Relaxed crystal structures

KMnF4 (P21/c), relaxed in PBE:
{"group": "P2_1/a", "cell": {"a": 5.531, "b": 5.66, "c": 5.958, "beta": 93.22}, "sites": [["Mn", "2a", 0, 0, 0], ["K", "2d", 0, 0.5, 0.5], ["F", "4e", 0.247, 0.3128, 0.1007], ["F", "4e", 0.0655, 0.8959, 0.2881]]}

KMn2F6 (Fm-3m), relaxed in PBE:
{"group": "Fm-3m", "cell": {"a": 8.112}, "sites": [["K", "4a", 0, 0, 0], ["Mn", "8c", 0.25, 0.25, 0.25], ["F", "24d", 0, 0.25, 0.25]]}

KCuMnF6 (P-421m), relaxed in PBE:
{"group": "P-42_1m", "cell": {"a": 5.507, "c": 9.062}, "sites": [["K", "2c", 0, 0.5, 0.2275], ["Cu", "2a", 0, 0, 0], ["Mn", "2b", 0, 0, 0.5], ["F", "4d", 0, 0, 0.2985], ["F", "4e", 0.2154, 0.7154, 0.4983], ["F", "4e", 0.2502, 0.7502, 0.9999]]}

KFeF4 (Pmm2), relaxed in PBE:
{"group": "Pmm2", "cell": {"a": 5.656, "b": 5.795, "c": 8.833}, "sites": [["Fe", "1a", 0, 0, 0], ["Fe", "1d", 0.5, 0.5, -0.0062], ["Fe", "1a", 0, 0, 0.5469], ["K", "1b", 0, 0.5, 0.295], ["K", "1b", 0, 0.5, 0.724], ["K", "1c", 0.5, 0, 0.3107], ["F", "4i", 0.2413, 0.2501, -0.0022], ["F", "4i", 0.2246, 0.2285, 0.504], ["F", "1a", 0, 0, 0.2147], ["F", "1a", 0, 0, 0.7712], ["F", "1d", 0.5, 0.5, 0.2056], ["F", "1d", 0.5, 0.5, 0.7884]]}

KMn2F7 (C2/c), relaxed in PBE:
{"group": "I2/a", "cell": {"a": 10.616, "b": 7.903, "c": 7.544, "beta": 89.35}, "sites": [["K", "4c", 0.25, 0.75, 0.25], ["Mn", "4d", 0.25, 0.25, 0.25], ["Mn", "4b", 0, 0.5, 0], ["F", "4e", 0.25, 0.1732, 0], ["F", "8f", 0.4199, 0.7037, -0.0039], ["F", "8f", 0.3855, 0.4285, 0.1817], ["F", "8f", 0.3705, 0.4138, 0.8065]]}

KMn2F7 (P-1), relaxed in PBE:
{"group": "P-1", "cell": {"a": 7.511, "b": 7.696, "c": 7.624, "alpha": 60.14, "beta": 60.1, "gamma": 88.2}, "sites": [["Mn", "1a", 0, 0, 0], ["Mn", "1b", 0, 0, 0.5], ["Mn", "1c", 0, 0.5, 0], ["Mn", "1d", 0.5, 0, 0], ["K", "1e", 0.5, 0.5, 0], ["K", "1h", 0.5, 0.5, 0.5], ["F", "2i", 0.9173, 0.9217, 0.3464], ["F", "2i", 0.621, 0.2803, 0.7989], ["F", "2i", 0.2889, 0.6258, 0.7875], ["F", "2i", 0.2982, 0.0359, 0.8966], ["F", "2i", 0.0472, 0.3207, 0.2449], ["F", "2i", 0.2929, 0.0428, 0.2697], ["F", "2i", 0.0447, 0.2815, 0.8913]]}
